Relaxed structures: F-43m InP(110) on F-43m GaAs(110)

1 cell of InP(110) on 1 of GaAs(110), with [1-10] along [1-10]; the film is strained by −4.0% and −4.0% in the plane and +3.3% along its normal. The learned potential PET-MAD placed the film on the substrate, for up to three pairs of terminations. DFT then relaxed up to 6 Å on each side of the interface, with the rest of the substrate held and the rest of the film rigid, and the same atoms of each slab alone.

The interface (12 As, 12 Ga, 11 In and 11 P atoms), relaxed in r2SCAN+rVV10:
46
Lattice="3.9949 0 0 0 5.6497 0 0 0 60.48" pbc="T T F"
As 3.987 1.229 7.247
Ga 1.99 2.421 7.916
Ga 3.994 0.015 9.4
As 1.995 4.246 9.5
As 3.994 1.387 11.466
Ga 1.997 2.811 11.498
Ga 0 0 13.48
As 1.998 4.237 13.48
As 0 1.412 15.477
Ga 1.998 2.825 15.477
Ga 0 0 17.475
As 1.998 4.237 17.475
As 0 1.412 19.472
Ga 1.998 2.825 19.472
Ga 0 0 21.47
As 1.998 4.237 21.47
As 0 1.412 23.467
Ga 1.998 2.825 23.467
Ga 0.001 0.002 25.47
As 1.998 4.242 25.451
Ga 2.001 2.823 27.431
As 0.003 1.419 27.468
As 1.999 4.246 29.402
Ga 0.001 5.632 29.451
P 3.993 1.192 31.463
In 1.995 2.703 31.498
In 3.992 5.507 33.618
P 1.994 4.011 33.656
P 3.992 1.184 35.775
In 1.994 2.677 35.793
P 1.992 4.014 37.928
In 3.988 5.509 37.927
P 3.99 1.19 40.078
In 1.991 2.684 40.078
P 1.992 4.014 42.229
In 3.988 5.509 42.228
P 3.99 1.19 44.379
In 1.991 2.684 44.379
P 1.992 4.014 46.53
In 3.988 5.509 46.529
In 1.994 2.658 48.641
P 3.992 1.158 48.703
P 1.997 4.01 50.783
In 3.994 5.507 50.912
In 1.99 2.267 52.555
P 3.989 0.978 53.233

The strained slab of F-43m InP(110) alone (11 In and 11 P atoms), relaxed in r2SCAN+rVV10:
22
Lattice="3.9949 0 0 0 5.6497 0 0 0 35.84" pbc="T T F"
P 3.987 0.975 6.897
In 1.989 2.267 7.584
In 3.988 5.524 9.215
P 1.99 4.019 9.362
P 3.989 1.155 11.438
In 1.992 2.659 11.503
P 1.992 4.014 13.622
In 3.988 5.509 13.621
P 3.99 1.19 15.772
In 1.991 2.684 15.772
P 1.992 4.014 17.923
In 3.988 5.509 17.922
P 3.99 1.19 20.073
In 1.991 2.684 20.073
P 1.992 4.014 22.224
In 3.988 5.509 22.223
In 1.994 2.658 24.335
P 3.992 1.158 24.397
P 1.997 4.01 26.477
In 3.994 5.507 26.606
In 1.99 2.267 28.249
P 3.989 0.978 28.927
